Relaxed structures from a DFT study of the Al-terminated θ-CuAl2(110) / 7 atomic planes of N-terminated rock-salt TaN(111) / Al-terminated θ-CuAl2(110) junction

They can include metastable forms and reference structures, such as a clean host or a free molecule. Learned potentials proposed many of the starting structures, and made any amorphous part.

One of the parted halves (Al30Cu18N28Ta21), relaxed in r2SCAN with the first 21 atoms held:
97
Lattice="8.3129 0 0 -4.0687 7.2488 0 0 0 45" pbc="T T F"
Al 3.51 1.262 6.5
Al -0.617 3.678 6.5
Al 3.568 6.095 6.5
Cu 1.417 0.054 7.284
Cu -0.647 1.262 7.284
Cu 5.603 2.47 7.284
Cu 3.539 3.678 7.284
Cu 1.476 4.886 7.284
Cu -0.588 6.095 7.284
Al 5.573 0.054 8.069
Al 1.446 2.47 8.069
Al -2.681 4.886 8.069
Al 0.004 0.006 9.419
Al 2.83 0.101 9.419
Al 4.189 2.423 9.419
Al -1.297 2.518 9.419
Al 0.062 4.839 9.419
Al 2.889 4.934 9.419
Al 5.573 0.054 10.769
Al 1.446 2.47 10.769
Al -2.681 4.886 10.769
Cu 1.416 0.053 11.54
Cu -0.661 1.264 11.522
Cu 3.561 3.683 11.548
Cu 1.481 4.874 11.523
Cu -0.59 6.083 11.544
Cu 5.604 2.484 11.555
Al 3.522 1.27 12.327
Al -0.614 3.665 12.337
Al 3.566 6.094 12.269
Al 0.758 1.344 13.596
Al 2.188 3.583 13.626
Al -2.036 5.964 13.617
Al 0.851 6.196 13.587
Al 6.271 1.267 13.699
Al 4.92 3.614 13.839
Al 3.597 6.048 14.982
Al 3.647 1.273 15.112
Al -0.684 3.643 15.109
Cu 1.438 4.828 15.541
Cu 1.479 0.129 15.588
Cu -0.602 1.237 15.705
Cu -0.564 6.118 15.699
Cu 3.474 3.63 15.978
Cu 5.651 2.425 16.255
Al -2.718 5.018 16.413
Al 1.65 7.09 16.541
Al 1.036 2.854 17.196
N 2.73 3.225 18.164
N 2.294 6.513 18.233
N 0.554 1.298 18.321
N 5.852 2.298 18.346
N 0.04 4.153 18.313
N -2.932 5.355 18.28
N 3.49 0.123 18.41
Ta 4.454 3.619 19.082
Ta -1.047 5.567 19.106
Ta 4.031 6.749 19.18
Ta 2.397 1.417 19.448
Ta 5.281 0.582 19.549
Ta -0.802 2.516 19.475
Ta 1.822 4.735 19.502
N 3.81 5.099 20.534
N 4.143 2.095 20.611
N -1.78 4.124 20.608
N 0.429 5.942 20.64
N -2.386 7.075 20.596
N 7.274 0.785 20.674
N 1.146 2.911 20.678
Ta 2.983 3.499 21.696
Ta 2.343 6.395 21.701
Ta 5.976 2.284 21.786
Ta 3.482 0.253 21.853
Ta -2.813 5.537 21.929
Ta -0.04 4.2 21.963
Ta 0.654 1.227 22.053
N 5.279 0.491 23.055
N 2.567 1.755 23.096
N 4.812 3.732 23.056
N 1.867 4.734 23.099
N 4.041 6.673 23.103
N -0.758 2.584 23.208
N -1.035 5.648 23.17
Ta -2.293 7.1 24.222
Ta 1.189 2.865 24.295
Ta 7.27 0.905 24.498
Ta 4.111 1.895 24.59
Ta 3.641 5.051 24.596
Ta 0.654 6.043 24.617
Ta -1.723 3.942 24.683
N 3.026 3.342 25.337
N 3.598 0.199 25.366
N 0.62 1.204 25.39
N 5.918 2.24 25.384
N 0.062 4.333 25.383
N -2.902 5.343 25.359
N 2.427 6.415 25.373

One of the parted halves (Al30Cu18), relaxed in r2SCAN with the first 21 atoms held:
48
Lattice="8.3129 0 0 -4.0687 7.2488 0 0 0 45" pbc="T T F"
Al 1.309 0.363 33.088
Al 5.494 2.779 33.088
Al 1.367 5.196 33.088
Al 4.052 0.315 34.438
Al 6.878 0.411 34.438
Al -0.076 2.732 34.438
Al 2.751 2.827 34.438
Al 4.11 5.148 34.438
Al -1.376 5.243 34.438
Al 1.309 0.363 35.788
Al 5.494 2.779 35.788
Al 1.367 5.196 35.788
Cu 5.465 0.363 36.572
Cu 3.401 1.571 36.572
Cu 1.338 2.779 36.572
Cu -0.726 3.987 36.572
Cu -2.789 5.196 36.572
Cu 3.46 6.404 36.572
Al -0.755 1.571 37.357
Al 3.431 3.987 37.357
Al -0.697 6.404 37.357
Al 1.307 0.36 27.594
Al 5.492 2.777 27.593
Al 1.366 5.193 27.591
Cu 5.464 0.36 28.094
Cu 3.4 1.569 28.095
Cu 1.336 2.777 28.095
Cu -0.727 3.985 28.096
Cu -2.791 5.193 28.095
Cu 3.458 6.401 28.094
Al -0.756 1.568 28.806
Al 3.429 3.985 28.807
Al -0.697 6.401 28.807
Al 1.999 1.542 30.219
Al 4.803 1.598 30.218
Al -2.129 3.958 30.219
Al 0.676 4.014 30.219
Al -3.452 6.431 30.218
Al 2.058 6.375 30.219
Al -0.755 1.571 31.542
Al 3.43 3.988 31.543
Al -0.696 6.403 31.543
Cu 5.465 0.363 32.328
Cu 3.402 1.571 32.328
Cu 1.338 2.779 32.328
Cu -0.726 3.987 32.328
Cu -2.789 5.196 32.328
Cu 3.46 6.404 32.328
